Relaxed point defects in ZnMg2O3 (C2/m)

Each is one defect in a periodic cell, named by the atoms that it adds and removes. Nearby atoms may have rearranged, and its site needn't be the most stable one. Unless it was free, the lattice is the bulk crystal's, which may come from another functional.

In in place of one Mg atom (InMg31O48Zn16, charge +1), relaxed in r2SCAN+rVV10:
96
Lattice="3.4486 0 -9.7252 -5.1679 -8.9462 0.0019 -5.1679 8.9462 0.0019" pbc="T T T"
O -3.451 -4.477 -8.456
O -3.444 -1.488 -8.49
O 1.719 -1.468 -8.48
O -5.993 -0.009 -8.485
O -0.825 0.004 -8.487
O -3.448 1.462 -8.478
O 1.724 1.48 -8.491
O -0.875 3 -8.478
O -3.427 4.469 -8.496
O -0.876 5.94 -8.478
O -0.85 -5.976 -8.448
O -0.85 -2.976 -8.448
Mg -2.589 -6.003 -7.251
Mg -2.59 -2.95 -7.251
Mg -5.165 -1.506 -7.286
Mg 0.019 -1.486 -7.276
Mg -7.743 -0.005 -7.285
Mg -2.575 -0.001 -7.287
Mg -5.149 1.48 -7.274
Mg 0.004 1.501 -7.288
Mg -2.577 2.964 -7.286
Mg -5.137 4.47 -7.251
Mg -0.018 4.47 -7.274
Mg -2.577 5.977 -7.286
O -4.294 -5.947 -6.103
O -1.741 -4.476 -6.109
O -4.295 -3.005 -6.103
O -6.873 -1.473 -6.106
O -1.702 -1.469 -6.108
O -4.321 -0.01 -6.101
O 0.847 0.005 -6.103
O -6.869 1.464 -6.106
O -1.705 1.469 -6.108
O -4.285 2.995 -6.106
O -1.748 4.471 -6.101
O -4.286 5.946 -6.106
Zn -3.441 -7.464 -4.864
Mg -3.44 -4.476 -4.865
Zn -6.028 -2.982 -4.865
Zn -0.854 -2.983 -4.861
Zn -3.441 -1.485 -4.863
Mg -6.024 -0.003 -4.863
Mg -0.856 -0.002 -4.865
Zn -3.441 1.485 -4.863
Zn -6.022 2.98 -4.86
Zn -0.86 2.98 -4.867
Mg -3.44 4.471 -4.864
Zn -3.441 7.458 -4.863
O -2.586 -5.946 -3.625
O -5.139 -4.475 -3.62
O -2.586 -3.005 -3.625
O -5.178 -1.469 -3.62
O -0.007 -1.473 -3.622
O -7.726 0.005 -3.625
O -2.558 -0.01 -3.627
O -5.175 1.468 -3.621
O -0.01 1.464 -3.623
O -2.594 2.996 -3.622
O -5.132 4.471 -3.628
O -2.594 5.946 -3.622
Mg -4.29 -6.002 -2.477
Mg -4.29 -2.95 -2.477
Mg -6.898 -1.485 -2.452
Mg -1.73 1.48 -2.454
Mg -6.861 4.47 -2.454
Mg -1.742 4.47 -2.476
Mg -1.714 -1.506 -2.442
Mg -4.304 -0.001 -2.441
Mg 0.864 -0.005 -2.443
Mg -6.882 1.501 -2.441
Mg -4.302 2.964 -2.442
Mg -4.302 5.977 -2.442
O -6.028 -5.977 -1.281
O -3.428 -4.476 -1.273
O -6.029 -2.975 -1.28
O -3.431 1.461 -1.25
O -6.004 3 -1.251
O -6.003 5.94 -1.25
O -8.599 -1.468 -1.248
O -3.433 -1.488 -1.239
O -6.053 0.004 -1.241
O -0.885 -0.009 -1.243
O -8.602 1.481 -1.238
O -3.451 4.47 -1.232
Zn -5.161 -7.526 -0.001
In -5.164 -4.476 -0.003
Zn -7.809 -2.956 0.001
Zn -2.518 -2.958 -0.003
Zn -5.162 -1.425 -0.001
Mg -7.747 -0.004 -0.001
Mg -2.58 -0.003 -0.003
Zn -5.165 1.487 -0.001
Zn -7.687 2.949 -0.001
Zn -2.639 2.947 -0.002
Mg -5.163 4.47 -0.002
Zn -5.165 7.456 -0.001

In in place of one Mg atom (InMg31O48Zn16, charge -1), relaxed in r2SCAN+rVV10:
96
Lattice="3.4486 0 -9.7252 -5.1679 -8.9462 0.0019 -5.1679 8.9462 0.0019" pbc="T T T"
Zn -1.718 -7.456 -9.72
Mg -1.742 -4.47 -9.718
Zn -4.304 -2.961 -9.718
Zn -4.303 2.978 -9.719
Mg -1.741 4.483 -9.717
Zn -1.719 7.461 -9.72
O 1.591 -1.64 -8.606
O -5.803 0.009 -8.597
O 1.596 1.651 -8.602
O -0.878 -5.936 -8.477
O -3.428 -4.429 -8.479
O -0.911 -3.014 -8.468
O -3.426 -1.468 -8.483
O -0.836 0.007 -8.481
O -3.423 1.486 -8.483
O -0.91 3.028 -8.467
O -3.428 4.444 -8.479
O -0.878 5.951 -8.475
In -2.583 -8.939 -7.29
Mg -2.586 -5.936 -7.289
Mg -0.004 -4.467 -7.29
Mg -2.587 -2.96 -7.289
Mg -5.139 -1.509 -7.292
Mg -0.036 -1.511 -7.284
Mg -2.584 0.008 -7.289
Mg -5.138 1.523 -7.294
Mg -0.032 1.524 -7.284
Mg -2.586 2.976 -7.289
Mg -0.002 4.48 -7.29
Mg -2.586 5.95 -7.289
O -4.293 -5.936 -6.101
O -1.746 -4.43 -6.098
O -4.264 -3.014 -6.109
O -1.747 -1.47 -6.094
O -4.332 0.007 -6.097
O -1.745 1.486 -6.095
O -4.264 3.027 -6.109
O -1.745 4.445 -6.097
O -4.296 5.949 -6.102
O -6.768 -1.634 -5.972
O 0.639 0.005 -5.979
O -6.766 1.648 -5.974
Zn -3.45 -7.455 -4.859
Mg -3.431 -4.47 -4.859
Zn -0.868 -2.961 -4.859
Zn -3.462 -1.491 -4.857
Zn -3.461 1.503 -4.856
Zn -0.865 2.977 -4.86
Mg -3.432 4.483 -4.86
Zn -3.449 7.461 -4.859
Zn -5.998 -3.04 -4.824
Mg -6.009 0.006 -4.838
Mg -0.935 0.006 -4.814
Zn -5.997 3.055 -4.826
O -2.617 -5.919 -3.593
O -5.138 -4.46 -3.617
O -2.602 -2.998 -3.605
O -5.163 -1.454 -3.588
O -0.032 -1.475 -3.59
O -7.724 0.007 -3.62
O -2.569 0.007 -3.604
O -5.165 1.47 -3.59
O -0.031 1.489 -3.591
O -2.6 3.013 -3.605
O -5.138 4.476 -3.618
O -2.616 5.931 -3.59
Mg -4.308 -8.939 -2.426
Mg -4.311 -5.966 -2.427
Mg -1.727 -4.466 -2.429
Mg -4.31 -2.952 -2.426
Mg -6.89 -1.508 -2.443
Mg -1.731 -1.508 -2.41
Mg -4.309 0.009 -2.426
Mg -6.889 1.521 -2.443
Mg -1.73 1.521 -2.41
Mg -4.31 2.967 -2.427
Mg -1.727 4.48 -2.426
Mg -4.311 5.981 -2.426
O -6.005 -5.919 -1.26
O -8.587 -1.476 -1.261
O -3.457 -1.455 -1.264
O -6.05 0.007 -1.25
O -8.587 1.492 -1.262
O -3.455 1.471 -1.264
O -6.005 5.93 -1.262
O -3.484 -4.461 -1.236
O -6.02 -2.999 -1.249
O -0.893 0.005 -1.233
O -6.019 3.013 -1.249
O -3.484 4.475 -1.234
Zn -2.625 -3.044 -0.028
Zn -5.159 -1.491 0.002
Mg -7.682 0.008 -0.041
Mg -2.61 0.007 -0.017
Zn -5.156 1.502 0.002
Zn -2.624 3.056 -0.026

In in place of one Mg atom (InMg31O48Zn16, charge +1), loosely relaxed in HSE06:
96
Lattice="3.4486 0 -9.7252 -5.1679 -8.9462 0.0019 -5.1679 8.9462 0.0019" pbc="T T T"
O -0.856 -5.968 -8.459
O -3.44 -4.476 -8.466
O -0.856 -2.984 -8.459
O -3.443 -1.488 -8.489
O 1.721 -1.469 -8.481
O -5.994 -0.01 -8.487
O -0.826 0.003 -8.489
O -3.448 1.463 -8.48
O 1.725 1.482 -8.492
O -0.874 2.999 -8.478
O -3.431 4.47 -8.501
O -0.873 5.941 -8.478
Mg -2.589 -6.002 -7.251
Mg -2.589 -2.95 -7.25
Mg -5.164 -1.503 -7.286
Mg 0.016 -1.489 -7.281
Mg -7.743 -0.005 -7.286
Mg -2.575 0 -7.288
Mg -5.152 1.484 -7.279
Mg 0.004 1.497 -7.288
Mg -2.578 2.967 -7.287
Mg -5.137 4.47 -7.253
Mg -0.012 4.47 -7.275
Mg -2.577 5.974 -7.287
O -4.294 -5.951 -6.1
O -1.74 -4.476 -6.107
O -4.294 -3.001 -6.1
O -6.873 -1.475 -6.106
O -1.702 -1.469 -6.107
O -4.322 -0.004 -6.103
O 0.846 -0.001 -6.104
O -6.87 1.464 -6.105
O -1.706 1.47 -6.107
O -4.286 2.994 -6.106
O -1.744 4.47 -6.099
O -4.286 5.946 -6.106
Zn -3.44 -7.474 -4.864
Mg -3.44 -4.476 -4.864
Zn -6.028 -2.982 -4.865
Zn -0.852 -2.982 -4.864
Zn -3.44 -1.477 -4.864
Mg -6.024 -0.002 -4.863
Mg -0.856 -0.002 -4.865
Zn -3.44 1.485 -4.864
Zn -6.02 2.977 -4.862
Zn -0.86 2.977 -4.867
Mg -3.44 4.47 -4.864
Zn -3.44 7.456 -4.864
O -2.585 -5.951 -3.628
O -5.14 -4.476 -3.621
O -2.585 -3.001 -3.629
O -5.177 -1.469 -3.621
O -0.006 -1.475 -3.623
O -7.726 -0.002 -3.623
O -2.558 -0.004 -3.625
O -5.173 1.47 -3.621
O -0.009 1.464 -3.623
O -2.593 2.994 -3.623
O -5.136 4.47 -3.629
O -2.593 5.947 -3.623
Mg -4.289 -6.002 -2.477
Mg -4.289 -2.95 -2.478
Mg -6.868 4.47 -2.453
Mg -1.744 4.471 -2.476
Mg -6.894 -1.489 -2.447
Mg -1.715 -1.503 -2.441
Mg -4.304 0.001 -2.439
Mg -6.883 1.497 -2.44
Mg -1.726 1.483 -2.448
Mg -4.302 2.968 -2.44
Mg -4.302 5.973 -2.441
Mg -4.304 8.94 -2.44
O -6.023 -5.967 -1.27
O -3.439 -4.476 -1.262
O -6.022 -2.985 -1.27
O -6.006 3 -1.25
O -6.006 5.941 -1.25
O -8.599 -1.469 -1.248
O -3.437 -1.487 -1.239
O -6.053 0.004 -1.239
O -0.885 -0.01 -1.241
O -8.604 1.481 -1.236
O -3.431 1.464 -1.249
O -3.449 4.471 -1.227
Zn -5.163 -7.53 -0.001
In -5.163 -4.475 0
Zn -7.807 -2.953 0.001
Zn -2.52 -2.954 -0.004
Zn -5.164 -1.423 -0.001
Mg -7.748 -0.004 0
Mg -2.58 -0.003 -0.002
Zn -5.164 1.486 -0.001
Zn -7.688 2.948 -0.002
Zn -2.639 2.948 0
Mg -5.164 4.47 -0.001
Zn -5.164 7.455 -0.002

In in place of one Mg atom (InMg31O48Zn16, atomic moments summing to 0.8 μB), relaxed in HSE06:
96
Lattice="3.4486 0 -9.7252 -5.1679 -8.9462 0.0019 -5.1679 8.9462 0.0019" pbc="T T T"
O -3.447 -1.482 -8.482
O 1.727 -1.466 -8.481
O -5.994 -0.018 -8.489
O -0.825 0.011 -8.49
O -3.441 1.458 -8.48
O 1.721 1.474 -8.484
O -0.882 2.995 -8.478
O -3.422 4.469 -8.493
O -0.882 5.943 -8.477
O -0.825 -6.02 -8.403
O -3.504 -4.477 -8.41
O -0.825 -2.933 -8.403
Mg -2.589 -5.999 -7.256
Mg -2.588 -2.955 -7.256
Mg -5.164 -1.509 -7.292
Mg 0.021 -1.48 -7.276
Mg -7.738 -0.005 -7.292
Mg -2.569 -0.003 -7.295
Mg -5.146 1.472 -7.274
Mg 0.003 1.502 -7.294
Mg -2.581 2.964 -7.293
Mg -5.14 4.47 -7.256
Mg -0.024 4.469 -7.269
Mg -2.582 5.975 -7.292
O -4.299 -5.96 -6.089
O -1.739 -4.477 -6.098
O -4.298 -2.994 -6.088
O -6.873 -1.476 -6.107
O -1.706 -1.46 -6.096
O -4.322 -0.002 -6.104
O 0.845 -0.005 -6.106
O -6.874 1.453 -6.095
O -1.705 1.468 -6.109
O -4.277 2.995 -6.094
O -1.744 4.469 -6.1
O -4.278 5.945 -6.093
Zn -3.44 -7.477 -4.865
Mg -3.44 -4.477 -4.865
Zn -6.028 -2.98 -4.861
Zn -0.852 -2.98 -4.868
Zn -3.44 -1.476 -4.865
Mg -6.024 -0.003 -4.865
Mg -0.856 -0.004 -4.866
Zn -3.44 1.485 -4.865
Zn -6.019 2.973 -4.867
Zn -0.859 2.974 -4.863
Mg -3.439 4.469 -4.865
Zn -3.44 7.455 -4.865
O -2.579 -5.96 -3.641
O -5.138 -4.477 -3.63
O -2.58 -2.995 -3.641
O -5.172 -1.459 -3.634
O -0.005 -1.476 -3.623
O -7.723 -0.006 -3.624
O -2.556 -0.002 -3.626
O -5.173 1.467 -3.621
O -0.004 1.452 -3.636
O -2.6 2.994 -3.636
O -5.134 4.469 -3.63
O -2.601 5.945 -3.638
Mg -4.288 -6.001 -2.475
Mg -4.29 -2.953 -2.474
Mg -6.899 -1.48 -2.453
Mg -1.731 1.472 -2.455
Mg -6.855 4.468 -2.46
Mg -1.74 4.471 -2.473
Mg -1.714 -1.509 -2.437
Mg -4.308 -0.002 -2.434
Mg 0.86 -0.006 -2.437
Mg -6.882 1.501 -2.435
Mg -4.297 2.964 -2.437
Mg -4.297 5.975 -2.436
O -6.052 -6.02 -1.328
O -3.376 -4.477 -1.319
O -6.052 -2.933 -1.326
O -3.436 1.458 -1.251
O -5.997 2.995 -1.251
O -5.997 5.943 -1.252
O -8.605 -1.466 -1.249
O -3.431 -1.481 -1.247
O -6.052 0.01 -1.239
O -0.884 -0.018 -1.24
O -8.599 1.473 -1.245
O -3.456 4.469 -1.237
Zn -5.163 -7.503 -0.002
In -5.163 -4.477 0.001
Zn -7.784 -2.968 0.001
Zn -2.543 -2.968 -0.004
Zn -5.162 -1.451 -0.001
Mg -7.747 -0.005 -0.001
Mg -2.58 -0.004 -0.002
Zn -5.163 1.486 -0.002
Zn -7.71 2.96 -0.003
Zn -2.615 2.96 -0.001
Mg -5.163 4.469 -0.002
Zn -5.163 7.451 -0.002

In in place of one Mg atom (InMg31O48Zn16, charge -1), relaxed in HSE06:
96
Lattice="3.4486 0 -9.7252 -5.1679 -8.9462 0.0019 -5.1679 8.9462 0.0019" pbc="T T T"
Zn 0.87 2.982 -9.721
O -3.452 -1.478 -8.474
O 1.734 -1.461 -8.479
O -5.99 -0.032 -8.488
O -0.823 0.018 -8.489
O -3.436 1.447 -8.478
O 1.715 1.463 -8.475
O -0.897 2.988 -8.475
O -3.415 4.466 -8.484
O -0.895 5.943 -8.476
O -0.782 -6.106 -8.332
O -3.605 -4.484 -8.326
O -0.776 -2.852 -8.322
Mg -2.588 -5.993 -7.268
Mg -2.586 -2.968 -7.268
Mg -5.166 -1.524 -7.296
Mg 0.04 -1.451 -7.254
Mg -7.728 -0.004 -7.299
Mg -2.561 -0.01 -7.302
Mg -5.131 1.44 -7.255
Mg 0 1.511 -7.297
Mg -2.592 2.955 -7.296
Mg -5.151 4.467 -7.272
Mg -2.591 5.977 -7.296
Mg -0.062 4.466 -7.244
O -4.309 -5.971 -6.071
O -1.74 -4.481 -6.09
O -4.308 -2.99 -6.073
O -6.874 -1.477 -6.106
O -1.711 -1.451 -6.081
O -4.318 -0.012 -6.1
O 0.849 -0.001 -6.101
O -6.879 1.439 -6.081
O -1.707 1.462 -6.106
O -4.272 2.991 -6.079
O -1.756 4.466 -6.096
O -4.27 5.941 -6.077
Zn -3.44 -7.472 -4.862
Mg -3.44 -4.48 -4.864
Zn -0.85 -2.981 -4.874
Zn -3.44 -1.487 -4.863
Mg -6.023 -0.006 -4.866
Mg -0.856 -0.008 -4.864
Zn -3.441 1.482 -4.863
Zn -6.018 2.968 -4.873
Zn -0.863 2.967 -4.851
Mg -3.439 4.466 -4.864
Zn -3.44 7.451 -4.864
Zn -6.03 -2.981 -4.85
O -2.573 -5.969 -3.652
O -2.574 -2.992 -3.651
O -5.137 -4.481 -3.635
O -0.006 -1.477 -3.621
O -5.17 -1.448 -3.647
O -7.727 -0.001 -3.628
O -2.56 -0.013 -3.628
O -0.004 1.435 -3.646
O -5.174 1.462 -3.619
O -2.609 2.992 -3.646
O -5.122 4.466 -3.631
O -2.61 5.941 -3.65
Mg -4.294 -5.996 -2.457
Mg -4.295 -2.965 -2.458
Mg -6.92 -1.451 -2.473
Mg -1.751 1.438 -2.471
Mg -6.817 4.466 -2.48
Mg -1.725 4.467 -2.455
Mg -1.714 -1.526 -2.43
Mg -4.317 -0.01 -2.425
Mg 0.85 -0.004 -2.428
Mg -6.882 1.512 -2.428
Mg -4.289 2.954 -2.429
Mg -4.289 5.977 -2.429
O -6.096 -6.11 -1.396
O -3.277 -4.485 -1.394
O -6.101 -2.848 -1.406
O -3.427 -1.478 -1.251
O -5.984 2.989 -1.25
O -8.613 -1.461 -1.247
O -6.056 0.02 -1.239
O -0.888 -0.034 -1.241
O -3.444 1.447 -1.247
O -8.595 1.463 -1.249
O -3.462 4.465 -1.243
O -5.985 5.943 -1.25
Zn -5.165 -7.463 -0.001
In -5.168 -4.474 0
Zn -7.745 -2.995 0.003
Zn -2.582 -2.993 -0.002
Zn -5.165 -1.499 -0.002
Mg -7.748 -0.007 -0.001
Mg -2.579 -0.007 -0.001
Zn -5.165 1.484 0
Zn -7.749 2.98 -0.002
Mg -5.163 4.466 -0.001
Zn -5.164 7.449 0
